Relaxed structures from a DFT study of these cases:
- Cl on S's site with added H near the interface of amorphous HfO2 on monolayer MoS2
- Cl on S's site near the interface of amorphous HfO2 on monolayer MoS2

They can include metastable forms and reference structures, such as a clean host or a free molecule. Learned potentials proposed many of the starting structures, and made any amorphous part.

A periodic cell (H9Hf46Mo16O96S32, net moment 1 μB), relaxed in r2SCAN+rVV10:
199
Lattice="12.6898 0 0 0 10.9897 0 0 0 19.6023" pbc="T T T"
S 1.423 1.46 1.539
S 4.576 1.467 1.54
S 7.746 1.458 1.506
S 10.949 1.465 1.545
S 6.164 4.194 1.523
S 9.366 4.18 1.525
S 12.538 4.184 1.531
S 1.431 6.946 1.516
S 7.753 6.946 1.5
S 10.945 6.924 1.484
S 3.019 9.719 1.523
S 6.167 9.72 1.54
S 9.358 9.723 1.505
S 12.554 9.708 1.483
S 3 4.202 1.565
S 4.563 6.978 1.558
Mo 9.345 6.026 3.049
Mo 10.965 8.771 3.017
Mo 2.997 0.546 3.098
Mo 6.172 0.548 3.088
Mo 12.528 0.519 3.079
Mo 9.334 0.55 3.066
Mo 1.42 3.282 3.112
Mo 4.592 3.293 3.101
Mo 7.761 3.289 3.064
Mo 10.943 3.294 3.1
Mo 3 6.036 3.101
Mo 6.174 6.035 3.064
Mo 12.531 6.029 3.063
Mo 1.43 8.781 3.059
Mo 4.593 8.805 3.095
Mo 7.751 8.78 3.053
S 1.393 1.434 4.638
S 10.913 1.438 4.646
S 4.591 1.457 4.649
S 7.756 1.468 4.632
S 6.195 4.219 4.626
S 9.34 4.214 4.628
S 12.524 4.225 4.648
S 1.415 6.957 4.632
S 4.608 6.96 4.629
S 7.765 6.953 4.609
S 10.925 6.952 4.577
S 2.996 9.697 4.644
S 6.194 9.703 4.644
S 9.367 9.665 4.554
S 12.532 9.662 4.59
S 3.019 4.212 4.67
H 9.052 10.14 6.628
H 11.406 7.345 6.821
H 8.987 3.335 7.139
O 2.602 1.971 7.217
H 4.611 2.726 7.261
H 5.529 6.641 7.298
O 11.96 10.637 7.305
O 12.157 2.559 7.42
O 12.191 7.432 7.382
O 9.194 10.757 7.36
Hf 10.801 1.174 7.529
O 3.528 6.749 7.487
O 5.168 3.479 7.554
O 1.694 4.79 7.673
O 4.292 9.7 7.848
O 8.955 2.782 7.94
O 6.005 6.038 7.893
O 1.888 9.698 8.016
Hf 3.704 4.896 8.205
Hf 3.091 0.4 8.311
O 5.182 0.991 8.264
Hf 1.192 2.84 8.325
O 11.04 4.927 8.412
O 7.519 8.884 8.45
Hf 12.634 9.215 8.434
Hf 0.114 5.775 8.593
Hf 6.671 2.446 8.695
Hf 3.213 8.18 8.738
Hf 5.949 10.118 8.884
O 1.271 7.458 9.135
O 7.495 0.619 9.227
O 1.151 1.112 9.305
Hf 7.104 6.972 9.31
O 10.465 0.672 9.426
O 9.022 6.363 9.378
O 10.675 8.788 9.393
Hf 9.083 10.012 9.367
O 3.103 3.3 9.493
O 7.362 4.359 9.506
Hf 9.561 4.347 9.604
O 5.263 8.09 9.654
O 0.719 4.203 10.01
O 3.608 5.722 10.037
O 3.193 0.082 10.307
O 12.126 6.494 10.432
O 0.425 9.665 10.378
O 5.925 2.475 10.509
O 11.115 3.176 10.578
O 8.389 8.496 10.82
O 5.818 10.545 10.82
O 8.534 2.623 10.923
Hf 10.152 7.311 10.922
O 3.028 8.245 10.894
O 6.504 6.225 11.123
Hf 1.159 0.475 11.199
Hf 0.827 7.864 11.226
Hf 10.304 1.533 11.287
Hf 2.737 4.043 11.319
O 8.853 10.891 11.288
O 10.185 5.303 11.373
Hf 4.574 6.868 11.419
Hf 7.097 1.037 11.464
Hf 6.757 4.142 11.534
Hf 12.139 4.666 11.648
Hf 4.031 10.114 11.86
O 1.768 2.306 12.045
O 1.448 5.577 11.951
O 4.769 4.456 12.125
O 11.572 8.223 12.104
O 12.031 0.746 12.183
O 5.274 8.558 12.486
O 2.077 10.264 12.521
Hf 8.217 9.279 12.75
O 6.789 2.457 13.005
O 8.123 4.671 13.003
O 9.232 7.38 12.973
O 4.539 0.561 13.057
O 1.42 7.921 13.09
O 7.159 10.903 13.227
O 9.759 1.691 13.255
O 12.291 3.58 13.349
O 3.701 6.616 13.265
O 9.917 9.82 13.502
O 2.725 4.062 13.609
O 12.143 6.15 13.655
Hf 1.73 6.096 14.026
Hf 11.138 0.362 14.132
Hf 1.306 2.605 14.13
Hf 11.01 7.951 14.059
O 5.971 5.984 14.185
Hf 8.497 3.023 14.266
Hf 4.565 4.52 14.438
Hf 8.019 6.282 14.385
Hf 5.045 7.826 14.382
O 7.19 8.322 14.417
Hf 1.57 9.474 14.414
Hf 5.857 0.874 14.471
O 12.213 9.601 14.537
O 1.687 0.558 14.668
O 3.519 9.102 14.862
O 4.746 2.529 15.082
O 9.963 6.184 15.129
Hf 11.525 4.788 15.186
O 12.412 1.769 15.324
O 0.891 4.561 15.315
O 10.152 3.273 15.431
O 1.327 7.543 15.419
O 7.495 1.797 15.518
O 7.78 4.531 15.49
O 3.332 5.747 15.533
O 5.678 10.243 15.636
O 10.148 0.541 15.797
O 9.903 8.716 15.872
O 2.238 2.618 16.087
O 11.952 6.545 16.437
O 5.21 7.779 16.405
O 7.824 6.922 16.472
O 5.256 4.512 16.567
Hf 7.065 8.884 16.638
Hf 1.257 0.736 16.715
O 1.604 9.69 16.662
Hf 3.859 9.516 16.876
Hf 11.198 2.089 17.029
Hf 4.207 2.489 17.064
Hf 10.133 7.121 17.115
O 8.051 10.538 17.134
O 11.796 4.084 17.153
O 3.32 0.545 17.27
Hf 1.196 3.999 17.291
Hf 7.176 5.067 17.324
Hf 0.785 7.736 17.284
O 12.045 0.131 17.386
Hf 10.231 10.194 17.358
Hf 7.725 1.558 17.494
Hf 3.77 5.992 17.476
O 3.02 7.919 17.816
O 5.772 1.572 17.853
O 1.584 5.928 17.873
O 11.555 8.482 17.937
O 0.519 2.222 17.995
O 3.219 3.998 18.049
O 7.815 3.434 18.122
O 5.617 9.469 18.145
O 9.725 1.268 18.178
O 9.135 5.66 18.217
O 8.884 8.519 18.238
O 5.649 6.034 18.515
H 5.803 10.329 18.553
H 9.505 4.909 18.697
H 5.801 6.695 19.201
H 8.759 8.368 19.182

A periodic cell (H9Hf46Mo16O96S32, charge -1), relaxed in r2SCAN+rVV10:
199
Lattice="12.6898 0 0 0 10.9897 0 0 0 19.6023" pbc="T T T"
S 7.636 1.425 1.367
S 1.378 1.393 1.529
S 6.108 4.141 1.525
S 9.309 4.106 1.517
S 12.471 4.102 1.527
S 10.895 6.845 1.463
S 1.38 6.871 1.517
S 7.708 6.905 1.487
S 12.527 9.628 1.486
S 2.981 9.656 1.526
S 6.133 9.674 1.543
S 9.346 9.7 1.53
S 10.863 1.347 1.585
S 4.524 1.409 1.553
S 2.941 4.138 1.563
S 4.52 6.923 1.553
Mo 9.287 5.974 3.038
Mo 7.728 8.731 3.05
Mo 10.971 8.664 3.022
Mo 12.528 0.425 3.082
Mo 2.935 0.483 3.106
Mo 6.18 0.543 3.087
Mo 9.082 0.596 3.07
Mo 1.359 3.213 3.114
Mo 4.532 3.242 3.104
Mo 7.692 3.167 3.059
Mo 10.884 3.212 3.099
Mo 2.956 5.974 3.1
Mo 6.135 5.995 3.064
Mo 12.467 5.951 3.062
Mo 1.396 8.706 3.064
Mo 4.548 8.75 3.097
S 9.348 9.652 4.532
S 10.827 1.334 4.632
S 4.547 1.402 4.649
S 9.279 4.144 4.625
S 12.455 4.145 4.647
S 6.146 4.163 4.621
S 1.365 6.878 4.635
S 4.564 6.904 4.636
S 7.731 6.913 4.603
S 10.867 6.867 4.593
S 12.506 9.585 4.6
S 6.165 9.657 4.647
S 1.344 1.376 4.659
S 2.961 4.152 4.673
S 2.959 9.629 4.65
S 7.64 1.463 4.77
H 8.992 10.129 6.608
H 11.364 7.367 6.804
H 5.017 1.292 7.074
H 8.995 3.431 7.118
O 2.495 1.995 7.279
H 6.287 5.461 7.312
O 9.15 10.742 7.343
O 11.925 10.66 7.301
Hf 10.727 1.176 7.437
O 12.054 2.578 7.404
O 12.142 7.471 7.374
O 6.692 6.311 7.541
O 1.6 4.734 7.631
O 3.653 6.582 7.618
O 5.364 3.841 7.791
O 8.922 2.889 7.927
O 1.841 9.687 7.943
O 4.251 9.799 7.867
O 5.197 1.12 8.019
Hf 2.898 0.393 8.329
Hf 3.613 4.693 8.254
O 11.024 4.97 8.349
Hf 1.042 2.85 8.366
Hf 12.584 9.232 8.416
O 7.544 8.945 8.472
Hf 0.105 5.799 8.562
Hf 3.24 8.157 8.636
Hf 6.74 2.702 8.66
Hf 5.977 10.143 8.802
O 1.302 7.457 9.082
O 7.417 0.674 9.188
O 1.022 1.064 9.287
Hf 7.196 6.991 9.262
O 10.401 0.747 9.376
O 9.128 6.447 9.406
O 10.686 8.862 9.417
Hf 9.081 10.069 9.367
O 2.974 3.21 9.591
Hf 9.617 4.42 9.603
O 7.458 4.488 9.557
O 5.292 8.062 9.556
O 0.593 4.242 9.939
O 3.694 5.568 10.132
O 3.154 0.182 10.307
O 12.156 6.545 10.424
O 0.45 9.672 10.355
O 5.934 2.56 10.46
O 11.097 3.209 10.591
O 5.747 10.569 10.715
O 3.054 8.287 10.765
O 8.422 8.541 10.841
O 8.507 2.649 10.905
Hf 10.193 7.365 10.95
O 6.493 6.233 11.119
Hf 1.131 0.51 11.207
Hf 0.868 7.897 11.184
Hf 10.269 1.567 11.266
Hf 4.607 6.961 11.313
O 8.82 10.946 11.271
Hf 7.045 1.063 11.393
Hf 2.889 4.028 11.427
O 10.233 5.352 11.393
Hf 6.813 4.168 11.569
Hf 12.173 4.691 11.647
Hf 4.02 10.188 11.848
O 1.484 5.504 11.949
O 12.006 0.758 12.149
O 1.764 2.308 12.079
O 11.633 8.261 12.122
O 4.851 4.277 12.257
O 5.237 8.618 12.469
O 2.07 10.269 12.492
Hf 8.233 9.307 12.749
O 4.572 0.648 12.991
O 6.852 2.446 13.002
O 8.18 4.683 13.02
O 9.269 7.408 12.985
O 1.504 7.918 13.042
O 3.745 6.575 13.145
O 9.777 1.722 13.249
O 7.118 10.896 13.162
O 12.304 3.6 13.362
O 9.935 9.853 13.485
O 2.752 4.061 13.659
O 12.184 6.174 13.652
Hf 1.768 6.104 14.001
Hf 11.151 0.389 14.114
Hf 1.313 2.617 14.139
Hf 11.042 7.968 14.065
O 6.01 5.979 14.172
Hf 8.52 3.026 14.292
Hf 5.029 7.785 14.336
Hf 4.615 4.507 14.442
Hf 8.048 6.304 14.388
O 7.181 8.333 14.385
Hf 1.587 9.478 14.393
Hf 5.895 0.905 14.451
O 12.237 9.628 14.518
O 1.707 0.566 14.654
O 3.544 9.118 14.827
O 4.762 2.523 15.092
O 9.989 6.192 15.129
Hf 11.554 4.806 15.18
O 12.429 1.777 15.32
O 0.924 4.592 15.323
O 10.181 3.287 15.435
O 1.326 7.563 15.382
O 7.504 1.805 15.543
O 7.797 4.551 15.493
O 3.411 5.857 15.472
O 5.69 10.307 15.642
O 10.165 0.555 15.779
O 9.931 8.726 15.852
O 2.242 2.624 16.092
O 11.972 6.565 16.429
O 5.233 7.814 16.354
O 7.849 6.949 16.46
O 5.272 4.529 16.556
Hf 7.072 8.904 16.613
O 1.624 9.701 16.632
Hf 1.265 0.745 16.705
Hf 3.887 9.542 16.845
Hf 11.209 2.105 17.026
Hf 4.213 2.496 17.07
O 11.816 4.103 17.147
Hf 10.157 7.141 17.119
O 8.065 10.553 17.106
O 3.326 0.554 17.264
Hf 1.208 4.012 17.296
Hf 7.198 5.089 17.324
Hf 0.805 7.758 17.261
Hf 10.241 10.213 17.343
O 12.059 0.142 17.37
Hf 3.791 6.02 17.449
Hf 7.714 1.559 17.548
O 1.612 5.952 17.838
O 3.044 7.942 17.778
O 5.761 1.607 17.878
O 11.583 8.501 17.918
O 0.526 2.23 17.988
O 3.234 4.032 18.024
O 7.836 3.45 18.097
O 5.636 9.436 18.128
O 9.739 1.274 18.16
O 9.151 5.674 18.202
O 8.92 8.547 18.226
O 5.663 6.073 18.485
H 9.511 4.954 18.736
H 5.827 10.218 18.665
H 5.809 6.701 19.205
H 8.835 8.514 19.189

A periodic cell (H9Hf46Mo16O96S32, charge -1), relaxed in r2SCAN+rVV10:
199
Lattice="12.6898 0 0 0 10.9897 0 0 0 19.6023" pbc="T T T"
S 1.466 1.403 1.526
S 4.61 1.411 1.54
S 7.775 1.403 1.486
S 10.988 1.411 1.508
S 6.191 4.145 1.52
S 9.391 4.128 1.499
S 12.577 4.137 1.511
S 1.471 6.891 1.517
S 7.776 6.892 1.493
S 10.981 6.876 1.469
S 12.588 9.647 1.476
S 3.057 9.658 1.528
S 6.198 9.653 1.54
S 9.393 9.663 1.491
S 3.04 4.148 1.565
S 4.598 6.917 1.565
Mo 9.379 0.495 3.036
Mo 9.378 5.974 3.029
Mo 10.992 8.719 3.014
Mo 3.034 0.489 3.1
Mo 6.21 0.492 3.082
Mo 12.56 0.473 3.062
Mo 1.45 3.226 3.102
Mo 4.629 3.235 3.107
Mo 7.796 3.232 3.054
Mo 10.976 3.238 3.071
Mo 3.037 5.982 3.109
Mo 6.209 5.982 3.073
Mo 12.563 5.977 3.055
Mo 1.463 8.725 3.062
Mo 4.627 8.739 3.107
Mo 7.797 8.725 3.051
S 1.42 1.381 4.636
S 7.811 1.402 4.607
S 10.948 1.391 4.618
S 6.235 4.156 4.635
S 9.379 4.16 4.615
S 12.545 4.166 4.634
S 1.44 6.901 4.639
S 7.812 6.897 4.607
S 10.952 6.894 4.572
S 6.236 9.647 4.648
S 9.404 9.627 4.562
S 12.559 9.618 4.589
S 4.629 1.399 4.661
S 3.042 4.148 4.673
S 4.642 6.897 4.655
S 3.026 9.64 4.653
H 9.062 10.248 6.67
H 11.303 7.358 6.946
H 7.412 2.489 7.076
O 2.457 1.942 7.206
O 11.914 10.589 7.25
O 12.197 2.543 7.26
H 6.275 5.443 7.356
O 12.166 7.464 7.365
O 9.187 10.891 7.378
O 6.618 6.333 7.538
O 3.553 6.718 7.506
Hf 10.829 1.221 7.626
H 8.551 2.662 7.629
O 5.147 3.962 7.646
O 1.547 4.757 7.573
O 4.252 9.733 7.84
O 1.846 9.684 7.987
O 9.472 2.798 8.054
Hf 3.504 4.865 8.201
Hf 2.978 0.403 8.313
O 4.996 1.028 8.276
Hf 1.097 2.836 8.332
O 11.061 5.01 8.389
O 7.52 9.014 8.434
Hf 12.58 9.239 8.436
Hf 6.216 2.603 8.571
Hf 0.105 5.816 8.593
Hf 3.224 8.182 8.71
Hf 5.917 10.199 8.87
O 1.276 7.477 9.134
Hf 7.159 7.098 9.22
O 7.405 0.673 9.262
O 1.004 1.097 9.302
O 9.03 6.375 9.394
O 10.629 8.789 9.373
Hf 9.068 10.088 9.39
O 10.566 0.612 9.514
O 3.016 3.247 9.509
O 7.429 4.248 9.464
Hf 9.566 4.33 9.527
O 5.25 8.071 9.608
O 0.699 4.249 9.993
O 3.545 5.694 10.064
O 3.092 0.111 10.323
O 0.386 9.674 10.386
O 12.124 6.528 10.451
O 5.842 2.531 10.583
O 11.126 3.169 10.557
O 8.379 8.537 10.811
O 5.716 10.567 10.798
Hf 10.135 7.308 10.909
O 3.03 8.258 10.876
O 6.497 6.195 11.006
O 8.53 2.656 11.08
Hf 1.1 0.489 11.205
Hf 0.827 7.893 11.218
Hf 10.27 1.567 11.326
Hf 2.739 4.054 11.329
O 8.839 10.931 11.3
Hf 7.046 1.081 11.384
O 10.191 5.303 11.374
Hf 4.599 6.85 11.373
Hf 6.801 4.147 11.476
Hf 12.12 4.677 11.632
Hf 3.972 10.107 11.844
O 1.427 5.56 11.97
O 1.717 2.319 12.052
O 4.773 4.499 12.141
O 11.556 8.245 12.114
O 12.005 0.763 12.239
O 5.261 8.558 12.458
O 2.012 10.25 12.517
Hf 8.2 9.312 12.73
O 6.753 2.465 13.039
O 8.109 4.7 13.014
O 9.205 7.397 12.963
O 4.444 0.53 13.095
O 1.412 7.917 13.091
O 3.695 6.621 13.245
O 7.092 10.909 13.158
O 9.768 1.694 13.316
O 12.255 3.6 13.362
O 9.891 9.839 13.519
O 2.716 4.052 13.606
O 12.133 6.173 13.677
Hf 1.723 6.098 14.015
Hf 10.99 7.957 14.038
Hf 1.272 2.614 14.119
Hf 11.126 0.359 14.154
Hf 8.472 3.031 14.242
O 5.965 6.009 14.19
Hf 5.026 7.837 14.348
Hf 5.833 0.901 14.417
Hf 4.566 4.525 14.385
Hf 8.007 6.296 14.375
O 7.176 8.35 14.407
Hf 1.548 9.475 14.411
O 12.192 9.585 14.568
O 1.649 0.56 14.67
O 3.505 9.117 14.851
O 4.732 2.552 15.073
O 9.95 6.208 15.13
Hf 11.507 4.798 15.182
O 12.394 1.783 15.343
O 0.877 4.566 15.312
O 1.332 7.544 15.424
O 7.481 1.804 15.514
O 10.126 3.295 15.455
O 7.773 4.544 15.492
O 3.332 5.743 15.514
O 5.682 10.283 15.634
O 10.13 0.555 15.828
O 9.856 8.746 15.894
O 2.224 2.62 16.085
O 11.94 6.555 16.448
O 5.205 7.807 16.382
O 7.805 6.941 16.473
O 5.253 4.52 16.581
Hf 7.06 8.914 16.594
Hf 1.242 0.746 16.715
O 1.594 9.699 16.669
Hf 3.856 9.529 16.857
Hf 11.179 2.109 17.033
Hf 4.2 2.504 17.047
Hf 10.117 7.139 17.106
O 11.79 4.099 17.162
O 8.034 10.554 17.188
O 3.312 0.556 17.267
Hf 1.187 4.006 17.281
Hf 7.16 5.082 17.309
Hf 0.775 7.744 17.274
O 12.031 0.149 17.411
Hf 3.763 5.997 17.448
Hf 10.214 10.208 17.375
Hf 7.712 1.582 17.477
O 3.025 7.928 17.812
O 5.761 1.597 17.867
O 1.579 5.936 17.873
O 11.546 8.497 17.942
O 0.518 2.237 18.009
O 3.212 4.009 18.047
O 7.792 3.457 18.139
O 5.61 9.482 18.137
O 9.708 1.304 18.201
O 9.133 5.673 18.217
O 8.878 8.517 18.256
O 5.638 6.089 18.511
H 5.804 10.36 18.501
H 9.51 4.885 18.625
H 5.8 6.888 19.026
H 8.736 8.325 19.189

A periodic cell (H9Hf46Mo16O96S32, charge -1), relaxed in r2SCAN+rVV10:
199
Lattice="12.6898 0 0 0 10.9897 0 0 0 19.6023" pbc="T T T"
S 7.928 1.282 1.388
S 11.111 1.279 1.48
S 0.014 4.012 1.51
S 9.496 4.006 1.466
S 7.859 6.723 1.486
S 11.093 6.747 1.459
S 1.584 6.77 1.536
S 6.299 9.445 1.48
S 0.019 9.519 1.484
S 9.509 9.511 1.469
S 1.591 1.27 1.567
S 4.686 1.282 1.606
S 3.157 3.994 1.62
S 6.241 3.991 1.555
S 4.69 6.769 1.599
S 3.163 9.548 1.575
Mo 6.391 0.335 2.901
Mo 9.484 0.369 2.992
Mo 7.906 3.077 3.008
Mo 11.078 3.113 3.04
Mo 9.483 5.842 3.013
Mo 7.902 8.57 3.02
Mo 11.099 8.588 3.006
Mo 12.649 0.346 3.067
Mo 1.541 3.099 3.135
Mo 6.303 5.83 3.1
Mo 12.663 5.849 3.056
Mo 3.127 5.853 3.14
Mo 1.562 8.601 3.088
Mo 4.737 8.601 3.116
Mo 3.121 0.37 3.191
Mo 4.699 3.074 3.211
S 7.874 1.261 4.55
S 9.498 9.502 4.526
S 11.013 1.276 4.59
S 9.472 4.015 4.574
S 12.62 4.04 4.633
S 7.923 6.764 4.601
S 11.046 6.764 4.563
S 12.644 9.494 4.601
S 6.356 9.56 4.587
S 1.452 1.254 4.675
S 6.37 3.997 4.657
S 3.102 4.06 4.724
S 1.521 6.776 4.658
S 4.745 6.767 4.676
S 3.134 9.485 4.686
S 4.357 1.444 5.097
H 5.507 0.769 5.245
H 8.942 10.1 6.649
H 11.249 7.5 6.893
H 8.904 3.437 7.127
O 2.383 2.138 7.298
O 11.829 10.699 7.255
O 9.069 10.776 7.326
O 11.948 2.611 7.36
H 6.203 5.486 7.383
O 12.084 7.57 7.372
Hf 10.626 1.211 7.487
O 6.629 6.346 7.539
O 1.486 4.805 7.627
O 3.554 6.647 7.641
O 5.239 3.913 7.792
O 4.229 9.845 7.824
O 8.834 2.858 7.907
O 1.832 9.839 7.974
Hf 3.016 0.582 8.324
O 5.092 1.137 8.26
Hf 3.492 4.744 8.262
Hf 0.907 2.904 8.383
O 10.946 5.028 8.351
Hf 12.589 9.344 8.409
O 7.481 9.001 8.484
Hf 6.52 2.642 8.645
Hf 0.02 5.881 8.568
Hf 3.18 8.263 8.629
Hf 5.903 10.248 8.841
O 1.221 7.564 9.069
O 7.423 0.708 9.232
O 0.934 1.149 9.315
Hf 7.12 7.063 9.254
O 10.369 0.765 9.401
O 9.039 6.472 9.419
O 10.633 8.891 9.414
Hf 9.02 10.091 9.388
O 2.895 3.238 9.611
Hf 9.53 4.438 9.605
O 7.392 4.463 9.557
O 5.216 8.119 9.569
O 0.515 4.319 9.928
O 3.62 5.594 10.155
O 3.089 0.233 10.322
O 0.367 9.748 10.369
O 5.88 2.58 10.514
O 12.113 6.596 10.45
O 11.053 3.234 10.579
O 2.983 8.341 10.763
O 8.366 8.578 10.85
O 5.714 10.615 10.774
Hf 10.137 7.397 10.938
O 8.487 2.693 10.985
O 6.42 6.267 11.101
Hf 1.092 0.566 11.202
Hf 0.802 7.981 11.182
Hf 10.238 1.601 11.294
Hf 4.537 7.011 11.296
O 8.803 10.97 11.3
Hf 7.034 1.105 11.415
Hf 2.861 4.051 11.45
O 10.177 5.38 11.377
Hf 6.768 4.204 11.553
Hf 12.121 4.725 11.646
Hf 3.963 10.231 11.854
O 1.433 5.491 11.976
O 1.714 2.347 12.104
O 11.566 8.309 12.131
O 11.969 0.801 12.189
O 4.81 4.293 12.281
O 5.164 8.647 12.485
O 2.003 10.286 12.495
Hf 8.189 9.34 12.759
O 6.795 2.475 13.03
O 8.129 4.72 13.024
O 9.213 7.437 12.988
O 1.439 7.934 13.042
O 4.47 0.664 13.052
O 3.687 6.599 13.139
O 7.068 10.926 13.174
O 9.739 1.741 13.28
O 12.241 3.627 13.374
O 9.884 9.881 13.515
O 2.715 4.077 13.689
O 12.126 6.2 13.652
Hf 1.723 6.124 13.998
Hf 11.11 0.407 14.131
Hf 1.259 2.645 14.148
Hf 10.991 7.99 14.063
O 5.958 6.004 14.187
Hf 8.472 3.059 14.28
Hf 4.966 7.801 14.336
Hf 4.577 4.518 14.447
Hf 7.993 6.331 14.386
O 7.125 8.363 14.391
Hf 1.538 9.502 14.389
Hf 5.837 0.932 14.45
O 12.188 9.64 14.546
O 1.65 0.588 14.669
O 3.49 9.14 14.839
O 4.721 2.547 15.127
O 9.934 6.213 15.13
Hf 11.504 4.827 15.176
O 12.382 1.806 15.342
O 0.875 4.616 15.33
O 1.292 7.584 15.386
O 7.462 1.836 15.54
O 10.126 3.315 15.455
O 7.745 4.571 15.496
O 3.378 5.887 15.474
O 5.645 10.34 15.653
O 10.119 0.584 15.802
O 9.862 8.757 15.864
O 2.198 2.646 16.111
O 11.921 6.601 16.414
O 5.185 7.848 16.365
O 7.791 6.968 16.46
O 5.228 4.548 16.583
Hf 7.022 8.933 16.6
O 1.576 9.724 16.648
Hf 1.217 0.767 16.718
Hf 3.836 9.563 16.849
Hf 11.163 2.134 17.035
Hf 4.171 2.514 17.095
Hf 10.1 7.161 17.104
O 8.017 10.58 17.134
O 11.768 4.134 17.16
O 3.283 0.58 17.285
Hf 1.16 4.035 17.302
Hf 7.151 5.109 17.322
Hf 0.754 7.782 17.253
O 12.011 0.164 17.392
Hf 3.745 6.044 17.447
Hf 10.192 10.234 17.351
Hf 7.686 1.594 17.518
O 1.557 5.98 17.84
O 3.002 7.964 17.797
O 5.737 1.625 17.91
O 11.52 8.519 17.93
O 0.478 2.256 18.008
O 3.185 4.06 18.041
O 7.793 3.477 18.122
O 5.581 9.508 18.13
O 9.695 1.306 18.183
O 9.117 5.694 18.205
O 8.84 8.551 18.218
O 5.626 6.117 18.485
H 5.767 10.367 18.539
H 9.491 4.933 18.666
H 5.777 6.819 19.131
H 8.721 8.428 19.167
